Relaxed surfaces of La2BiO2 (I4/mmm)

Miller indices refer to the conventional cell with roughly a = 4.1 Å, c = 14.2 Å. A slab's termination, or an adsorbate's site, needn't be the most stable one. Unless it was free, the lattice is the bulk crystal's, which may come from another functional.

A (103) slab with O added as an adsorbate (Bi6La12O13), relaxed in RPBE with the first 18 atoms held:
31
Lattice="8.2599 0 0 -2.065 9.527 0 0 0 23.484" pbc="T T F"
O 2.065 2.673 6.587
O 6.195 2.673 6.587
La 0 3.586 7.273
La 4.13 3.586 7.273
La 2.065 0.447 7.404
La 6.195 0.447 7.404
Bi 2.065 6.624 7.533
Bi 6.195 6.624 7.533
O 0 1.35 8.081
O 4.13 1.35 8.081
O 2.065 0.065 9.684
O 6.195 0.065 9.684
La 0 1.011 10.519
La 4.13 1.011 10.519
Bi 2.065 4.156 10.492
Bi 6.195 4.156 10.492
La 0 7.301 10.465
La 4.13 7.301 10.465
O 2.032 8.31 11.276
O 6.228 8.317 11.279
O -0.001 6.761 12.74
O 4.13 7.01 12.885
Bi 2.099 2.199 13.075
Bi 6.157 2.158 13.148
La 1.841 8.015 13.717
La 6.419 8.013 13.72
La 4.128 5.045 13.922
La 0 4.889 14.037
O 2.036 5.813 14.639
O 6.224 5.813 14.637
O 0 8.782 14.657
